Relaxed surfaces of IrNiGe2 (P21/m)

Miller indices refer to the conventional cell with roughly a = 5.5 Å, b = 3.5 Å, c = 6.1 Å, beta = 90.3°. A slab's termination, or an adsorbate's site, needn't be the most stable one. Unless it was free, the lattice is the bulk crystal's, which may come from another functional.

A (11-1) slab (16 Ge, 8 Ir and 8 Ni atoms), relaxed in RPBE:
32
Lattice="6.5016 0 0 -2.0527 6.9417 0 0 0 25.0149" pbc="T T F"
Ge 0.04 3.973 8.036
Ni 2.302 4.459 8.038
Ge 1.825 0.542 8.269
Ge 2.358 6.747 8.262
Ir -0.455 1.582 8.521
Ir 4.701 5.576 8.491
Ge 4.055 3.074 8.829
Ni 1.723 2.661 9.729
Ni 0.648 5.663 9.863
Ge 4.822 5.197 10.883
Ge -0.222 1.917 10.971
Ir 2.85 6.793 10.996
Ge 2.502 0.777 11.145
Ir 3.918 2.848 11.374
Ge 1.974 4.433 11.514
Ni -0.308 3.901 12.428
Ni 0.611 0.071 12.587
Ge 2.778 6.481 13.501
Ir 2.886 1.124 13.641
Ge 4.303 3.195 13.87
Ge 0.525 2.056 14.044
Ir 1.902 4.121 14.019
Ge -0.07 5.717 14.132
Ni 4.104 5.251 15.152
Ni 5.082 1.312 15.286
Ge 2.75 0.898 16.186
Ir 0.758 2.39 16.494
Ir 0.051 5.339 16.523
Ge 4.98 3.43 16.746
Ge 2.394 4.167 16.753
Ge 0.263 0 16.979
Ni 2.45 6.455 16.977

A (11-1) slab with H added as an adsorbate (16 Ge, 1 H, 8 Ir and 8 Ni atoms), relaxed in RPBE with the first 16 atoms held:
33
Lattice="6.5016 0 0 -2.0527 6.9417 0 0 0 25.0149" pbc="T T F"
Ge 0.04 3.973 6.786
Ni 2.302 4.459 6.788
Ge 1.825 0.542 7.019
Ge 2.358 6.747 7.012
Ir 4.701 5.576 7.241
Ir -0.455 1.582 7.271
Ge 4.055 3.074 7.579
Ni 1.723 2.661 8.479
Ni 0.648 5.663 8.613
Ge 4.822 5.197 9.633
Ge -0.222 1.917 9.721
Ir 2.85 6.793 9.746
Ge 2.502 0.777 9.895
Ir 3.918 2.848 10.124
Ge 1.974 4.433 10.264
Ni -0.308 3.901 11.178
Ni 0.616 0.059 11.343
Ge 2.787 6.479 12.252
Ir 2.894 1.117 12.374
Ge 4.302 3.185 12.613
Ge 0.517 2.048 12.792
Ir 1.887 4.132 12.789
Ge -0.067 5.717 12.917
Ni 4.135 5.265 13.9
Ni 5.074 1.293 14.061
Ge 2.747 0.924 14.879
Ir 0.761 2.39 15.239
Ge 2.459 4.101 15.417
Ir 0.003 5.368 15.382
Ge 4.992 3.414 15.503
Ge 0.188 0.03 15.764
Ni 2.371 6.388 15.78
H 1.009 5.903 16.698

A (11-1) slab with H added as an adsorbate (16 Ge, 1 H, 8 Ir and 8 Ni atoms), relaxed in RPBE with the first 16 atoms held:
33
Lattice="6.5016 0 0 -2.0527 6.9417 0 0 0 25.0149" pbc="T T F"
Ge 0.04 3.973 6.786
Ni 2.302 4.459 6.788
Ge 1.825 0.542 7.019
Ge 2.358 6.747 7.012
Ir 4.701 5.576 7.241
Ir -0.455 1.582 7.271
Ge 4.055 3.074 7.579
Ni 1.723 2.661 8.479
Ni 0.648 5.663 8.613
Ge 4.822 5.197 9.633
Ge -0.222 1.917 9.721
Ir 2.85 6.793 9.746
Ge 2.502 0.777 9.895
Ir 3.918 2.848 10.124
Ge 1.974 4.433 10.264
Ni -0.308 3.901 11.178
Ni 0.623 0.064 11.32
Ge 2.775 6.467 12.249
Ir 2.907 1.129 12.4
Ge 4.292 3.208 12.61
Ge 0.515 2.043 12.738
Ir 1.868 4.098 12.825
Ge -0.075 5.725 12.866
Ni 4.117 5.273 13.874
Ni 5.129 1.32 14.033
Ge 2.76 0.918 14.916
Ir 0.049 5.363 15.262
Ir 0.797 2.423 15.384
Ge 4.99 3.437 15.437
Ge 2.405 4.216 15.485
Ni 2.451 6.494 15.731
Ge -1.789 6.936 15.702
H 0.933 2.285 16.978

A (11-1) slab with S added as an adsorbate (16 Ge, 8 Ir, 8 Ni and 1 S atoms), relaxed in RPBE with the first 16 atoms held:
33
Lattice="6.5016 0 0 -2.0527 6.9417 0 0 0 25.0149" pbc="T T F"
Ge 0.04 3.973 6.786
Ni 2.302 4.459 6.788
Ge 1.825 0.542 7.019
Ge 2.358 6.747 7.012
Ir 4.701 5.576 7.241
Ir -0.455 1.582 7.271
Ge 4.055 3.074 7.579
Ni 1.723 2.661 8.479
Ni 0.648 5.663 8.613
Ge 4.822 5.197 9.633
Ge -0.222 1.917 9.721
Ir 2.85 6.793 9.746
Ge 2.502 0.777 9.895
Ir 3.918 2.848 10.124
Ge 1.974 4.433 10.264
Ni -0.308 3.901 11.178
Ni 0.639 0.018 11.361
Ge 2.785 6.479 12.248
Ir 2.899 1.117 12.377
Ge 4.318 3.193 12.62
Ge 0.515 2.041 12.74
Ir 1.917 4.111 12.744
Ge -0.021 5.701 13.003
Ni 4.145 5.315 13.876
Ni 5.075 1.302 14.058
Ge 2.741 0.935 14.876
Ir 0.787 2.457 15.15
Ge 2.51 4.142 15.438
Ge 4.979 3.422 15.499
Ir -0.109 5.423 15.504
Ge 0.14 0.123 15.749
Ni 2.359 6.527 15.902
S 1.4 5.221 17.326

A (11-1) slab with S added as an adsorbate (16 Ge, 8 Ir, 8 Ni and 1 S atoms), relaxed in RPBE with the first 16 atoms held:
33
Lattice="6.5016 0 0 -2.0527 6.9417 0 0 0 25.0149" pbc="T T F"
Ge 0.04 3.973 6.786
Ni 2.302 4.459 6.788
Ge 1.825 0.542 7.019
Ge 2.358 6.747 7.012
Ir 4.701 5.576 7.241
Ir -0.455 1.582 7.271
Ge 4.055 3.074 7.579
Ni 1.723 2.661 8.479
Ni 0.648 5.663 8.613
Ge 4.822 5.197 9.633
Ge -0.222 1.917 9.721
Ir 2.85 6.793 9.746
Ge 2.502 0.777 9.895
Ir 3.918 2.848 10.124
Ge 1.974 4.433 10.264
Ni -0.308 3.901 11.178
Ni 0.619 0.056 11.337
Ge 2.776 6.497 12.25
Ir 2.89 1.13 12.42
Ge 4.3 3.201 12.624
Ir 1.913 4.116 12.742
Ge 0.507 2.053 12.752
Ge -0.047 5.72 12.886
Ni 4.112 5.307 13.88
Ni 5.062 1.293 14.096
Ge 2.732 0.951 14.958
Ir 0.767 2.498 15.152
Ir -0.031 5.425 15.292
Ge 2.338 4.363 15.363
Ge 4.943 3.468 15.466
Ge 0.185 0.114 15.733
Ni 2.161 6.538 16.27
S 5.69 0.102 17.735
